Relaxed crystal structures

VPd6Au (P4/mmm), relaxed in r2SCAN:
{"group": "P4/mmm", "cell": {"a": 3.899, "c": 7.884}, "sites": [["V", "1a", 0, 0, 0], ["Pd", "1c", 0.5, 0.5, 0], ["Pd", "1d", 0.5, 0.5, 0.5], ["Pd", "4i", 0, 0.5, 0.2366], ["Au", "1b", 0, 0, 0.5]]}

VPd6Au (Fm-3m), relaxed in r2SCAN:
{"group": "Fm-3m", "cell": {"a": 7.859}, "sites": [["V", "4a", 0, 0, 0], ["Au", "4b", 0.5, 0.5, 0.5], ["Pd", "24d", 0, 0.25, 0.25]]}
